Relaxed structures from a DFT study of interstitial O in amorphous In-Ga oxide (In:Ga = 2:1)

They can include metastable forms and reference structures, such as a clean host or a free molecule. Learned potentials proposed many of the starting structures, and made any amorphous part.

A periodic cell (Ga24In48O109, charge -2), relaxed in HSE06:
181
Lattice="13.1454 0 0 0 13.1454 0 0 0 13.1454" pbc="T T T"
Ga 4.689 2.788 0.019
In 7.47 0.831 0.115
Ga 10.626 2.605 0.216
O 11.829 5.998 0.33
O 3.289 11.745 0.508
O 9.835 8.285 0.617
In 12.051 12.721 0.585
O 4.516 6.522 0.731
O 2.474 8.661 0.669
O 11.249 10.769 0.656
O 8.833 12.557 0.701
O 7.21 9.782 0.834
O 5.822 12.75 0.775
O 7.125 5.21 0.883
O 1.408 5.711 0.919
O 0.572 0.929 0.978
O 3.675 1.15 0.996
O 6.213 2.345 1.02
In 9.151 10.508 0.996
O 8.956 2.108 1.089
O 3.449 3.706 1.083
In 8.094 7.053 1.236
In 5.358 10.767 1.16
In 12.972 4.496 1.42
Ga 12.56 9.822 1.71
O 1.021 10.884 1.756
In 10.99 6.998 1.944
In 2.238 12.966 1.882
O 11.378 3.094 1.957
In 7.681 3.611 2.083
O 12.886 8.002 2.139
In 5.251 0.944 2.446
O 11.391 0.045 2.543
In 9.15 0.429 2.527
O 9.312 5.705 2.516
In 5.226 6.004 2.622
O 4.417 9.634 2.577
In 2.383 9.47 2.681
Ga 2.842 3.65 2.775
O 6.822 7.418 2.795
In 12.805 1.671 2.875
O 1.024 3.368 2.959
O 9.29 11.318 3.018
O 12.182 5.571 3.201
O 7.123 0.854 3.338
O 6.091 4.241 3.263
O 10.025 8.149 3.403
O 11.917 10.232 3.46
O 3.881 12.746 3.472
O 3.508 5.14 3.605
O 1.254 0.431 3.658
O 3.916 2.359 3.705
O 8.853 2.978 3.706
In 10.522 4.16 3.728
Ga 0.305 6.904 3.741
O 6.294 11.102 3.806
O 1.92 7.883 3.888
Ga 10.961 11.782 3.938
In 5.753 8.868 4.078
In 8.611 6.947 4.387
O 1.585 10.622 4.497
O 9.633 0.265 4.61
O 11.966 2.619 4.604
Ga 4.707 11.552 4.646
O 4.81 7.08 4.664
Ga 10.975 9.006 4.716
In 8.14 10.85 4.718
O 1.223 5.714 4.926
Ga 0.815 12.216 4.873
In 5.107 3.738 4.965
Ga 2.989 6.501 5.013
O 7.647 8.784 5.024
In 8.002 1.611 5.09
O 12.493 7.851 5.146
In 3.169 1.12 5.223
O 12.195 12.524 5.229
In 0.367 3.902 5.309
O 4.35 9.908 5.339
O 9.893 5.332 5.386
O 7.245 5.859 5.441
O 10.221 10.626 5.411
In 1.11 9.056 5.765
In 11.114 1.088 5.943
O 6.819 3.053 6.038
O 9.944 8.02 6.138
O 4.394 12.644 6.146
O 1.846 2.764 6.228
O 4.141 5.21 6.248
O 1.754 13.032 6.3
Ga 5.759 6.338 6.417
O 4.424 2.305 6.497
In 11.351 6.501 6.5
O 2.56 7.731 6.494
O 9.554 2.444 6.658
In 8.284 4.462 6.706
O 7.486 10.773 6.695
O 12.283 4.692 6.797
O 7.317 0.593 6.896
O 12.654 9.942 7.046
In 8.234 8.863 7.21
In 4.001 9.122 7.218
O 5.83 7.999 7.256
In 10.902 11.072 7.366
O 12.341 1.83 7.457
O 2.133 10.393 7.463
Ga 3.12 12.021 7.451
Ga 6.007 2.049 7.632
In 3.183 3.946 7.63
O 10.233 13.028 7.57
In 1.1 1.363 7.79
O 6.572 5.199 7.762
In 6.364 12.051 7.773
Ga 8.884 1.204 7.994
In 11.251 3.483 8.195
O 4.577 11.073 8.268
O 9.511 4.715 8.461
O 11.227 6.945 8.545
Ga 0.658 9.945 8.529
O 9.534 10.069 8.527
O 7.565 2.411 8.693
O 2.48 0.034 8.794
O 1.91 5.296 8.769
O 8.097 7.489 8.809
O 5.414 0.642 8.916
O 4.786 3.176 8.89
O 2.073 2.701 9.051
Ga 9.526 6.424 9.206
Ga 5.79 4.651 9.325
O 4.58 6.024 9.345
O 0.769 8.263 9.251
O 3.845 8.636 9.27
O 10.039 1.962 9.428
In 5.908 7.667 9.377
O 7.664 12.211 9.531
In 2.618 7.031 9.634
O 12.976 11.156 9.588
O 12.393 3.951 9.875
Ga 1.068 4.148 9.928
Ga 12.336 7.514 9.902
In 3.701 1.618 9.996
O 6.386 9.625 10.031
Ga 8.944 10.925 10.053
Ga 6.437 0.2 10.441
O 0.013 1.018 10.396
In 4.436 10.434 10.367
In 11.14 0.618 10.508
In 8.488 3.095 10.482
In 1.288 12.444 10.475
O 7.123 4.661 10.589
O 10.471 11.839 10.703
O 11.233 8.67 10.874
O 2.44 10.737 10.889
O 10.036 6.364 10.966
O 13.112 6.335 11.083
O 7.671 1.266 11.3
O 5.181 12.219 11.261
O 5.447 7.414 11.515
In 11.944 10.48 11.469
O 2.501 0.676 11.584
O 1.812 3.736 11.565
In 11.53 4.95 11.604
O 8.839 9.797 11.564
O 4.925 1.568 11.74
O 2.619 7.015 11.756
Ga 9.691 8.025 11.844
O 9.889 3.616 11.968
O 4.719 4.274 12.018
In 6.828 9.086 11.998
In 0.813 1.962 12.185
In 6.265 5.658 12.234
O 7.921 7.295 12.317
O 0.178 11.891 12.264
O 4.775 9.655 12.549
Ga 4.16 0.001 12.627
O 11.105 0.982 12.579
O 12.486 3.352 12.808
In 2.962 5.138 12.781
Ga 3.97 7.951 12.812
O 0.005 9.233 12.841
In 1.809 10.424 12.849
In 0.605 7.271 12.975
